Relaxed point defects in Y5Sn4 (Pnma)

Each is one defect in a periodic cell, named by the atoms that it adds and removes. Nearby atoms may have rearranged, and its site needn't be the most stable one. Unless it was free, the lattice is the bulk crystal's, which may come from another functional.

One Y vacancy (Sn32Y39), relaxed in PBEsol:
71
Lattice="-7.9306 0 8.0736 0 0 16.1471 -15.8612 15.2939 16.1471" pbc="T T T"
Sn -2.456 0.645 3.69
Y -4.015 1.434 6.625
Sn -6.447 0.534 8.404
Y -9.021 1.969 9.376
Y -9.021 5.678 9.376
Y -5.239 1.93 10.718
Sn -7.608 3.823 11.346
Sn -2.53 0.645 11.841
Sn -10.386 7.002 11.764
Y -10.53 3.823 12.121
Sn -5.477 3.823 13.326
Y -10.813 9.52 13.411
Y -7.932 1.44 13.584
Y -7.932 6.206 13.584
Y -3.954 1.455 14.726
Y -11.945 6.213 14.699
Sn -9.476 3.823 14.988
Sn -12.373 11.47 15.205
Sn -9.559 8.273 15.834
Y -6.527 3.823 16.208
Sn -6.469 0.632 16.479
Sn -14.378 7.113 16.478
Sn -11.685 3.823 16.926
Sn -14.493 11.47 17.346
Y -9.22 1.889 17.484
Y -9.22 5.758 17.484
Y -12.065 9.123 17.585
Y -16 9.093 18.745
Y -16 13.848 18.745
Y -13.17 5.717 18.792
Y -5.196 1.895 18.896
Sn -18.467 11.47 18.99
Sn -7.61 3.823 19.298
Sn -10.46 7.002 19.914
Y -10.524 3.823 20.164
Y -13.442 11.47 20.203
Sn -13.486 8.242 20.489
Sn -16.341 11.47 21.109
Sn -5.536 3.823 21.459
Y -10.804 9.534 21.54
Y -18.744 13.421 21.485
Y -7.911 1.483 21.705
Y -7.911 6.164 21.705
Y -11.885 6.192 22.8
Y -14.77 9.531 22.895
Y -14.77 13.41 22.895
Sn -9.491 3.823 23.022
Sn -12.375 11.47 23.312
Sn -17.489 14.668 23.907
Sn -9.518 8.248 23.952
Y -17.416 11.47 24.202
Sn -14.4 7.015 24.553
Sn -11.529 3.823 25.166
Sn -14.514 11.47 25.413
Y -12.058 9.103 25.679
Y -19.996 13.818 25.659
Y -16.048 9.106 26.817
Y -16.048 13.835 26.817
Y -13.126 5.752 26.97
Sn -18.473 11.47 27.072
Y -13.451 11.47 28.262
Sn -13.545 8.285 28.549
Sn -21.417 14.698 28.563
Sn -16.359 11.47 29.168
Y -18.735 13.407 29.613
Y -14.784 9.57 30.944
Y -14.784 13.371 30.944
Sn -17.448 14.693 32.026
Y -17.409 11.47 32.291
Y -19.989 13.838 33.752
Sn -21.476 14.655 36.622

One Sn vacancy (Sn31Y40), relaxed in PBEsol:
71
Lattice="-7.9306 0 8.0736 0 0 16.1471 -15.8612 15.2939 16.1471" pbc="T T T"
Sn -2.215 0.69 3.731
Y -3.787 1.492 6.609
Y -6.401 3.823 7.967
Sn -6.305 0.659 8.325
Y -9.005 1.875 9.282
Y -9.005 5.772 9.282
Y -5.319 1.967 10.822
Sn -2.51 0.648 11.801
Sn -10.145 6.956 11.804
Y -10.097 3.823 12.038
Sn -5.528 3.823 13.291
Y -10.782 9.492 13.407
Y -7.811 1.355 13.759
Y -7.811 6.292 13.759
Y -3.874 1.488 14.697
Y -11.717 6.155 14.683
Sn -9.31 3.823 14.993
Sn -12.352 11.47 15.189
Sn -9.536 8.281 15.865
Y -6.395 3.823 16.205
Sn -14.236 6.988 16.398
Sn -6.315 0.613 16.51
Sn -11.483 3.823 17.096
Sn -14.458 11.47 17.329
Y -9.049 1.887 17.503
Y -9.049 5.76 17.503
Y -12.041 9.092 17.59
Y -15.968 9.106 18.719
Y -15.968 13.834 18.719
Y -4.988 1.874 18.89
Y -13.25 5.68 18.896
Sn -18.417 11.47 18.997
Sn -7.455 3.823 19.275
Sn -10.441 6.999 19.875
Y -10.464 3.823 20.12
Y -13.419 11.47 20.201
Sn -13.479 8.266 20.492
Sn -16.318 11.47 21.124
Sn -5.253 3.823 21.314
Y -10.792 9.554 21.498
Y -18.713 13.448 21.48
Y -7.835 1.456 21.573
Y -7.835 6.191 21.573
Y -11.804 6.159 22.771
Y -14.75 9.539 22.924
Y -14.75 13.402 22.924
Sn -9.342 3.823 22.956
Sn -12.357 11.47 23.298
Sn -9.549 8.282 23.9
Sn -17.467 14.66 23.939
Y -17.393 11.47 24.205
Sn -14.246 7.034 24.584
Sn -11.388 3.823 25.164
Sn -14.486 11.47 25.43
Y -12.024 9.137 25.666
Y -19.971 13.849 25.664
Y -16.015 9.123 26.823
Y -16.015 13.818 26.823
Y -12.918 5.773 26.964
Sn -18.455 11.47 27.052
Y -13.413 11.47 28.28
Sn -13.488 8.269 28.554
Sn -21.409 14.675 28.565
Sn -16.318 11.47 29.186
Y -18.722 13.387 29.572
Y -14.758 9.523 30.971
Y -14.758 13.417 30.971
Sn -17.48 14.659 31.973
Y -17.381 11.47 32.276
Y -19.955 13.804 33.74
Sn -21.418 14.672 36.628
